Relaxed structures: Fr2PdBr6

Films of Fr2PdBr6 with (111) faces were cut to different thicknesses. Each has the bulk's composition, and bare surfaces. Indices refer to the conventional cell of the ordered crystal (Fm-3m). The in-plane lattice was held at the bulk's, and all atoms relaxed.

The (111) surface of Fr2PdBr6 (Fm-3m), 6.2 Å film, relaxed in HSE06:
9
Lattice="7.8499 0 0 -3.925 6.7982 0 0 0 16.0958" pbc="T T F"
Fr 0 0 6.626
Br -1.748 3.523 6.612
Br 1.748 3.523 6.612
Br 0 6.551 6.612
Pd 0 4.532 8.048
Fr 3.925 2.266 9.47
Br 0 2.513 9.484
Br -1.748 5.542 9.484
Br 1.748 5.542 9.484

The (111) surface of Fr2PdBr6 (Fm-3m), 6.2 Å film, relaxed in PBEsol:
9
Lattice="7.583 0 0 -3.7915 6.5671 0 0 0 16.0958" pbc="T T F"
Fr 0 0 6.622
Br -1.747 3.369 6.616
Br 1.747 3.369 6.616
Br 0 6.395 6.616
Pd 0 4.378 8.048
Fr 3.791 2.189 9.474
Br 0 2.361 9.48
Br -1.747 5.387 9.48
Br 1.747 5.387 9.48

The (111) surface of Fr2PdBr6 (Fm-3m), 6.2 Å film, relaxed in r2SCAN:
9
Lattice="7.733 0 0 -3.8665 6.697 0 0 0 16.0958" pbc="T T F"
Fr 0 0 6.581
Br -1.765 3.446 6.604
Br 1.765 3.446 6.604
Br 0 6.502 6.604
Pd 0 4.465 8.048
Fr 3.866 2.232 9.515
Br 0 2.427 9.492
Br -1.765 5.483 9.492
Br 1.765 5.483 9.492

The (111) surface of Fr2PdBr6 (Fm-3m), 12.4 Å film, relaxed in HSE06:
18
Lattice="7.8499 0 0 -3.925 6.7982 0 0 0 22.2875" pbc="T T F"
Fr 0 0 6.507
Br -1.75 3.522 6.506
Br 1.75 3.522 6.506
Br 0 6.553 6.506
Pd 0 4.532 7.931
Br 0 2.511 9.372
Br -1.75 5.543 9.372
Br 1.75 5.543 9.372
Fr 3.925 2.266 9.529
Fr 0 4.532 12.759
Br 2.175 1.256 12.916
Br 5.675 1.256 12.916
Br 3.925 4.287 12.916
Pd 3.925 2.266 14.357
Fr 0 0 15.78
Br 3.925 0.245 15.781
Br 2.175 3.276 15.781
Br 5.675 3.276 15.781

The (111) surface of Fr2PdBr6 (Fm-3m), 12.4 Å film, relaxed in PBEsol:
18
Lattice="7.583 0 0 -3.7915 6.5671 0 0 0 22.2875" pbc="T T F"
Fr 0 0 6.608
Br -1.749 3.368 6.613
Br 1.749 3.368 6.613
Br 0 6.398 6.613
Pd 0 4.378 8.035
Br 0 2.36 9.473
Br -1.748 5.387 9.473
Br 1.748 5.387 9.473
Fr 3.791 2.189 9.591
Fr 0 4.378 12.696
Br 2.044 1.18 12.814
Br 5.539 1.18 12.814
Br 3.791 4.207 12.814
Pd 3.791 2.189 14.253
Fr 0 0 15.679
Br 3.791 0.169 15.674
Br 2.042 3.199 15.674
Br 5.541 3.199 15.674

The (111) surface of Fr2PdBr6 (Fm-3m), 12.4 Å film, relaxed in r2SCAN:
18
Lattice="7.733 0 0 -3.8665 6.697 0 0 0 22.2875" pbc="T T F"
Fr 0 0 6.515
Br -1.765 3.445 6.543
Br 1.765 3.445 6.543
Br 0 6.503 6.543
Pd 0 4.465 7.978
Br 0 2.426 9.429
Br -1.765 5.484 9.429
Br 1.765 5.484 9.429
Fr 3.866 2.232 9.559
Fr 0 4.465 12.729
Br 2.101 1.213 12.858
Br 5.632 1.213 12.858
Br 3.866 4.27 12.858
Pd 3.866 2.232 14.31
Br 3.866 0.194 15.744
Br 2.101 3.252 15.744
Br 5.632 3.252 15.744
Fr 0 0 15.773

The (111) surface of Fr2PdBr6 (Fm-3m), 18.6 Å film, relaxed in HSE06:
27
Lattice="7.8499 0 0 -3.925 6.7982 0 0 0 28.4791" pbc="T T F"
Fr 0 0 6.423
Br -1.75 3.522 6.42
Br 1.75 3.522 6.42
Br 0 6.553 6.42
Pd 0 4.532 7.844
Br 0 2.511 9.285
Br -1.751 5.543 9.285
Br 1.751 5.543 9.285
Fr 3.925 2.266 9.438
Fr 0 4.532 12.653
Br 2.175 1.256 12.811
Br 5.675 1.256 12.811
Br 3.925 4.287 12.811
Pd 3.925 2.266 14.24
Br 3.925 0.245 15.669
Br 2.175 3.276 15.669
Br 5.675 3.276 15.669
Fr 0 0 15.826
Fr 3.925 2.266 19.041
Br 0 2.021 19.194
Br -2.174 5.788 19.194
Br 2.174 5.788 19.194
Pd 0 0 20.635
Br 1.75 1.01 22.059
Br 6.1 1.01 22.059
Fr 0 4.532 22.056
Br 3.925 4.778 22.059

The (111) surface of Fr2PdBr6 (Fm-3m), 18.6 Å film, relaxed in PBEsol:
27
Lattice="7.583 0 0 -3.7915 6.5671 0 0 0 28.4791" pbc="T T F"
Fr 0 0 6.607
Br -1.749 3.368 6.612
Br 1.749 3.368 6.612
Br 0 6.398 6.612
Pd 0 4.378 8.034
Br 0 2.36 9.472
Br -1.748 5.387 9.472
Br 1.748 5.387 9.472
Fr 3.791 2.189 9.59
Fr 0 4.378 12.691
Br 2.042 1.179 12.81
Br 5.541 1.179 12.81
Br 3.791 4.209 12.81
Pd 3.791 2.189 14.24
Br 3.791 0.169 15.669
Br 2.042 3.199 15.669
Br 5.541 3.199 15.669
Fr 0 0 15.788
Fr 3.791 2.189 18.889
Br 0 2.018 19.007
Br -2.044 5.558 19.007
Br 2.044 5.558 19.007
Pd 0 0 20.445
Br 1.749 1.01 21.867
Br 5.834 1.01 21.867
Fr 0 4.378 21.872
Br 3.791 4.547 21.867

The (111) surface of Fr2PdBr6 (Fm-3m), 18.6 Å film, relaxed in r2SCAN:
27
Lattice="7.733 0 0 -3.8665 6.697 0 0 0 28.4791" pbc="T T F"
Fr 0 0 6.456
Br -1.765 3.445 6.484
Br 1.765 3.445 6.484
Br 0 6.503 6.484
Pd 0 4.465 7.918
Br 0 2.427 9.369
Br -1.765 5.484 9.369
Br 1.765 5.484 9.369
Fr 3.866 2.232 9.499
Fr 0 4.465 12.667
Br 2.1 1.212 12.797
Br 5.633 1.212 12.797
Br 3.866 4.272 12.797
Pd 3.866 2.232 14.24
Br 3.866 0.193 15.682
Br 2.1 3.252 15.682
Br 5.633 3.252 15.682
Fr 0 0 15.812
Fr 3.866 2.232 18.98
Br 0 2.038 19.11
Br -2.102 5.678 19.11
Br 2.102 5.678 19.11
Pd 0 0 20.561
Br 1.765 1.019 21.995
Br 5.968 1.019 21.995
Fr 0 4.465 22.023
Br 3.866 4.659 21.995
